Relaxed structures: Pnma SrCO3(101) on Fd-3m C(100)

1 cell of SrCO3(101) on 8 of C(100), with [010] along [011]; the film is strained by −1.5% and −2.1% in the plane and +3.1% along its normal. The learned potential PET-MAD placed the film on the substrate, for up to three pairs of terminations. DFT then relaxed up to 6 Å on each side of the interface, with the rest of the substrate held and the rest of the film rigid, and the same atoms of each slab alone.

The strained slab of Pnma SrCO3(101) alone (16 C, 48 O and 16 Sr atoms), relaxed in r2SCAN+rVV10:
80
Lattice="5.0329 0 0 0 10.0658 0 0 0 32" pbc="T T F"
O 1.425 6.221 6.586
O 3.673 6.219 6.588
C 2.55 6.724 6.926
Sr 0.033 8.344 7.078
O 3.956 0.529 7.442
O 1.147 0.519 7.456
O 2.551 7.827 7.63
C 0.036 1.077 7.754
Sr 0.035 4.539 7.778
O 0.037 2.181 8.449
O 2.551 4.016 8.455
Sr 2.553 1.614 9.286
C 2.551 4.976 9.309
O 0.037 8.335 9.527
O 1.438 5.482 9.711
O 3.664 5.48 9.713
Sr 2.554 7.813 10.221
C 0.037 9.429 10.214
O 1.148 9.951 10.588
O 3.959 9.954 10.582
O 1.44 2.88 11.409
O 3.668 2.879 11.412
Sr 0.037 5.023 11.821
C 2.553 3.347 11.852
O 1.162 7.386 12.303
O 3.953 7.39 12.297
Sr 0.038 1.119 12.643
O 2.553 4.323 12.691
C 0.041 7.854 12.732
O 2.553 0.732 13.344
O 0.04 8.746 13.659
C 2.554 1.627 14.27
O 0.036 5.163 14.308
Sr 2.557 8.357 14.361
O 1.433 2.094 14.701
O 3.675 2.091 14.703
Sr 2.556 4.447 15.196
C 0.038 6.114 15.163
O 1.158 6.569 15.615
O 3.951 6.572 15.613
O 1.437 9.641 16.378
O 3.676 9.642 16.383
C 2.556 0.034 16.83
Sr 0.038 1.699 16.796
O 1.162 4.053 17.291
O 3.953 4.057 17.286
Sr 0.038 7.852 17.632
O 2.553 0.991 17.68
C 0.041 4.521 17.721
O 2.553 7.465 18.333
O 0.04 5.414 18.648
O 0.036 1.83 19.297
Sr 2.557 5.024 19.35
C 2.554 8.36 19.259
O 1.433 8.828 19.689
O 3.675 8.824 19.692
Sr 2.556 1.114 20.184
C 0.038 2.782 20.152
O 1.151 3.246 20.601
O 3.96 3.25 20.6
O 1.449 6.244 21.408
O 3.668 6.246 21.406
C 2.558 6.77 21.776
Sr 0.04 8.386 21.77
O 1.154 0.645 22.295
O 3.965 0.65 22.291
O 2.558 7.866 22.455
C 0.043 1.154 22.696
Sr 0.04 4.521 22.716
O 0.044 2.116 23.546
O 2.561 3.951 23.583
Sr 2.559 1.592 24.217
C 2.559 5.07 24.256
O 0.041 8.386 24.369
O 1.447 5.623 24.549
O 3.669 5.629 24.544
Sr 2.558 7.875 24.904
C 0.041 9.482 25.081
O 1.163 9.984 25.425
O 3.952 9.984 25.424
